Relaxed surfaces of LiPdNiSb (P4/nmm)

Miller indices refer to the conventional cell with roughly a = 4.3 Å, c = 6.2 Å. A slab's termination, or an adsorbate's site, needn't be the most stable one. Unless it was free, the lattice is the bulk crystal's, which may come from another functional.

A (100) slab (6 Li, 6 Ni, 6 Pd and 6 Sb atoms), relaxed in PBEsol:
24
Lattice="4.2858 0 0 0 6.158 0 0 0 24.9945" pbc="T T F"
Li 1.071 4.592 6.916
Sb 1.071 1.644 6.97
Pd 3.214 0.123 7.369
Ni 3.214 2.835 7.434
Ni 1.071 3.028 9.121
Pd 1.071 6.151 9.229
Sb 3.214 4.446 9.295
Li 3.214 1.546 9.454
Sb 1.071 1.695 11.36
Li 1.071 4.578 11.375
Ni 3.214 3.096 11.513
Pd 3.214 6.114 11.468
Pd 1.071 0.044 13.526
Ni 1.071 3.062 13.481
Li 3.214 1.58 13.62
Sb 3.214 4.463 13.635
Li 1.071 4.611 15.541
Sb 1.071 1.712 15.7
Pd 3.214 0.007 15.766
Ni 3.214 3.13 15.874
Ni 1.071 3.323 17.56
Pd 1.071 6.035 17.626
Sb 3.214 4.514 18.025
Li 3.214 1.566 18.079

A (112) slab (10 Li, 10 Ni, 10 Pd and 10 Sb atoms), relaxed in PBEsol:
40
Lattice="6.061 0 0 0 8.6404 0 0 0 23.1384" pbc="T T F"
Li 3.031 2.094 7.039
Sb 0 2.154 7.048
Li 3.031 6.63 7.031
Sb 0 6.588 7.145
Pd 1.443 4.365 7.433
Pd 4.618 4.365 7.433
Ni 1.241 0.061 7.609
Ni 4.82 0.061 7.609
Ni 1.428 6.555 9.279
Ni 4.633 6.555 9.279
Sb 3.031 8.556 9.277
Pd 1.515 2.207 9.389
Pd 4.547 2.207 9.389
Li 0 4.391 9.522
Sb 3.031 4.533 9.499
Li 0 0.058 9.631
Sb 0 6.503 11.439
Li 3.031 6.583 11.501
Pd 1.585 0.137 11.569
Pd 4.476 0.137 11.569
Li 3.031 2.332 11.637
Ni 1.555 4.457 11.569
Ni 4.506 4.457 11.569
Sb 0 2.411 11.7
Li 0 0.216 13.508
Sb 3.031 4.381 13.64
Li 0 4.523 13.617
Pd 1.515 6.707 13.749
Pd 4.547 6.707 13.749
Sb 3.031 0.358 13.862
Ni 1.428 2.359 13.86
Ni 4.633 2.359 13.86
Ni 1.241 0.213 15.529
Ni 4.82 0.213 15.529
Pd 1.443 4.549 15.705
Pd 4.618 4.549 15.705
Sb 0 2.327 15.993
Li 3.031 2.285 16.108
Sb 0 6.76 16.09
Li 3.031 6.821 16.099

A (101) slab (12 Li, 12 Ni, 12 Pd and 12 Sb atoms), relaxed in PBEsol:
48
Lattice="7.5026 0 0 0 8.5716 0 0 0 24.8706" pbc="T T F"
Li 2.085 5.364 7.193
Li 5.822 7.511 7.248
Pd 3.397 7.487 8.339
Pd 3.346 3.23 8.35
Sb 0.728 3.198 8.508
Sb 0.786 7.525 8.523
Ni 7.136 5.386 8.629
Ni 7.074 1.051 8.652
Sb 4.712 5.346 9.011
Sb 4.679 1.086 9.062
Pd 2.034 1.078 9.74
Ni 5.947 3.214 9.693
Pd 2.066 5.349 9.823
Ni 5.934 7.507 9.791
Li 3.358 3.206 10.777
Li 3.37 7.512 10.766
Li 6.989 1.065 10.974
Li 6.975 5.36 10.961
Pd 0.803 3.216 11.284
Pd 0.83 7.49 11.289
Ni 4.505 1.056 11.615
Ni 4.466 5.376 11.57
Sb 5.718 3.225 12.32
Sb 5.728 7.491 12.382
Sb 2.091 1.081 12.488
Sb 2.1 5.346 12.551
Ni 3.352 3.196 13.3
Ni 3.314 7.515 13.256
Pd 6.988 1.081 13.581
Pd 7.015 5.356 13.586
Li 0.843 3.211 13.91
Li 0.829 7.506 13.896
Li 4.449 1.059 14.104
Li 4.46 5.366 14.093
Pd 5.752 3.223 15.048
Ni 1.885 1.065 15.079
Pd 5.784 7.494 15.13
Ni 1.872 5.357 15.178
Sb 3.139 7.486 15.808
Sb 3.106 3.225 15.86
Ni 0.682 3.186 16.241
Ni 0.745 7.52 16.219
Sb 7.033 1.046 16.348
Sb 7.09 5.373 16.363
Pd 4.421 1.085 16.532
Pd 4.472 5.342 16.52
Li 1.997 1.06 17.623
Li 5.733 3.208 17.677

A (113) slab (28 Li, 28 Ni, 28 Pd and 28 Sb atoms), relaxed in PBEsol:
112
Lattice="6.061 0 0 0 21.9615 0 0 0 26.1765" pbc="T T F"
Li 3.031 10.836 7.402
Sb 0 10.738 7.462
Pd 1.561 19.452 7.474
Pd 4.501 19.452 7.474
Sb 3.031 21.621 7.511
Li 0 21.713 7.472
Li 3.031 14.822 8.075
Sb 0 14.883 8.123
Li 0 3.763 8.277
Sb 3.031 3.805 8.266
Ni 1.248 12.71 8.338
Ni 4.813 12.71 8.338
Ni 1.796 1.635 8.461
Ni 4.265 1.635 8.461
Li 0 8.123 8.867
Pd 1.492 16.983 8.893
Pd 4.569 16.983 8.893
Pd 1.623 5.935 9.045
Pd 4.438 5.935 9.045
Sb 3.031 8.253 9.144
Li 3.031 19.066 9.449
Ni 1.475 10.273 9.494
Ni 4.586 10.273 9.494
Sb 0 19.174 9.515
Ni 1.574 21.238 9.63
Ni 4.487 21.238 9.63
Sb 3.031 12.261 9.986
Sb 0 1.224 10.111
Li 0 12.298 10.288
Li 3.031 1.28 10.449
Pd 1.504 14.498 10.412
Pd 4.557 14.498 10.412
Pd 1.529 3.439 10.593
Pd 4.532 3.439 10.593
Li 0 16.605 11.003
Li 3.031 5.546 11.087
Sb 0 5.689 11.068
Sb 3.031 16.682 11.059
Ni 1.556 7.758 11.19
Ni 4.505 7.758 11.19
Sb 0 9.749 11.505
Ni 1.506 18.694 11.535
Ni 4.555 18.694 11.535
Li 3.031 9.834 11.612
Sb 3.031 20.744 11.69
Li 0 20.823 11.787
Pd 1.521 11.94 12.278
Pd 4.54 11.94 12.278
Pd 1.495 0.973 12.44
Pd 4.566 0.973 12.44
Li 3.031 14.083 12.588
Sb 0 14.176 12.679
Li 0 3.07 12.785
Sb 3.031 3.151 12.914
Ni 1.46 5.18 13.088
Ni 4.601 5.18 13.088
Ni 1.559 16.161 13.088
Ni 4.502 16.161 13.088
Sb 3.031 7.209 13.262
Li 0 7.29 13.392
Sb 0 18.145 13.498
Li 3.031 18.239 13.589
Pd 1.495 9.387 13.737
Pd 4.566 9.387 13.737
Pd 1.521 20.381 13.899
Pd 4.54 20.381 13.899
Li 0 11.499 14.39
Sb 3.031 11.577 14.486
Li 3.031 0.526 14.564
Ni 1.506 13.627 14.642
Ni 4.555 13.627 14.642
Sb 0 0.611 14.671
Ni 1.556 2.602 14.987
Ni 4.505 2.602 14.987
Sb 0 4.671 15.108
Li 3.031 4.814 15.089
Sb 3.031 15.64 15.117
Li 0 15.716 15.174
Pd 1.529 6.921 15.583
Pd 4.532 6.921 15.583
Li 3.031 9.08 15.728
Pd 1.504 17.824 15.765
Pd 4.557 17.824 15.765
Li 0 20.023 15.888
Sb 0 9.136 16.065
Sb 3.031 20.06 16.191
Ni 1.574 11.083 16.547
Ni 4.487 11.083 16.547
Ni 1.475 0.087 16.683
Ni 4.586 0.087 16.683
Sb 0 13.147 16.661
Li 3.031 13.255 16.728
Sb 3.031 2.107 17.033
Pd 1.623 4.425 17.131
Pd 4.438 4.425 17.131
Li 0 2.237 17.31
Pd 1.492 15.339 17.284
Pd 4.569 15.339 17.284
Ni 1.796 8.725 17.715
Ni 4.265 8.725 17.715
Ni 1.248 19.612 17.839
Ni 4.813 19.612 17.839
Li 0 6.597 17.9
Sb 3.031 6.555 17.91
Sb 0 17.438 18.054
Li 3.031 17.5 18.101
Li 0 10.608 18.704
Sb 3.031 10.701 18.665
Pd 1.561 12.87 18.702
Pd 4.501 12.87 18.702
Sb 0 21.583 18.714
Li 3.031 21.486 18.775
